Relaxed structures: P63/mmc Ti2AlN(10-10) on F-43m GaSb(110)

2 cells of Ti2AlN(10-10) on 3 of GaSb(110), with [1-210] along [001]; the film is strained by +2.7% and −4.7% in the plane and +1.3% along its normal. The learned potential PET-MAD placed the film on the substrate, for up to three pairs of terminations. DFT then relaxed up to 6 Å on each side of the interface, with the rest of the substrate held and the rest of the film rigid, and the same atoms of each slab alone.

The strained slab of P63/mmc Ti2AlN(10-10) alone (20 Al, 20 N and 40 Ti atoms), relaxed in r2SCAN+rVV10:
80
Lattice="0 6.1097 0 -12.9606 0 0 0 0 26.88" pbc="T T F"
Al -8.652 1.339 6.695
Al -8.652 4.393 6.695
Ti -10.844 2.866 7.503
Ti -6.46 2.866 7.504
Ti -10.844 5.92 7.503
Ti -6.46 5.921 7.504
N -12.022 1.338 8.169
N -5.282 1.339 8.169
N -12.022 4.393 8.169
N -5.282 4.394 8.169
Ti -4.274 2.866 9.124
Ti -0.069 2.865 9.124
Ti -4.274 5.921 9.124
Ti -0.069 5.92 9.124
Al -8.652 2.866 9.156
Al -8.652 5.921 9.156
Ti -10.79 1.338 9.963
Ti -6.513 1.339 9.963
Ti -10.79 4.393 9.963
Ti -6.513 4.393 9.963
Al -2.171 1.338 10.053
Al -2.171 4.393 10.053
N -11.917 2.865 10.834
N -5.387 2.866 10.834
N -11.917 5.92 10.834
N -5.387 5.921 10.834
Al -8.652 1.339 11.684
Ti -4.294 1.34 11.73
Ti -0.049 1.336 11.73
Al -8.652 4.394 11.684
Ti -4.294 4.394 11.73
Ti -0.049 4.391 11.73
Ti -10.775 2.868 12.551
Ti -6.529 2.865 12.551
Al -2.171 2.866 12.568
Ti -10.775 5.922 12.551
Ti -6.529 5.919 12.551
Al -2.171 5.92 12.568
N -11.892 1.339 13.44
N -5.411 1.339 13.441
N -11.892 4.393 13.44
N -5.411 4.393 13.441
Ti -0.047 2.845 14.31
Al -8.652 2.87 14.317
Ti -4.297 2.879 14.31
Al -8.652 5.925 14.317
Ti -4.297 5.934 14.31
Ti -0.047 5.9 14.31
Ti -10.781 1.336 15.152
Ti -6.523 1.337 15.151
Al -2.171 1.336 15.202
Ti -10.781 4.391 15.152
Ti -6.523 4.392 15.151
Al -2.171 4.391 15.202
N -11.866 2.863 16.04
N -5.44 2.867 16.039
N -11.866 5.918 16.04
N -5.44 5.922 16.039
Al -8.651 1.343 16.816
Al -8.651 4.398 16.816
Ti -4.328 1.339 16.914
Ti -0.013 1.333 16.915
Ti -4.328 4.394 16.914
Ti -0.013 4.388 16.915
Al -2.17 2.864 17.721
Al -2.17 5.919 17.721
Ti -10.717 2.864 17.762
Ti -6.583 2.868 17.76
Ti -10.717 5.919 17.762
Ti -6.583 5.922 17.76
N -11.768 1.337 18.706
N -5.536 1.34 18.708
N -11.768 4.392 18.706
N -5.536 4.395 18.708
Ti -12.914 2.864 19.353
Ti -4.391 2.864 19.355
Ti -12.914 5.918 19.353
Ti -4.391 5.919 19.355
Al -2.174 1.337 20.097
Al -2.174 4.391 20.097
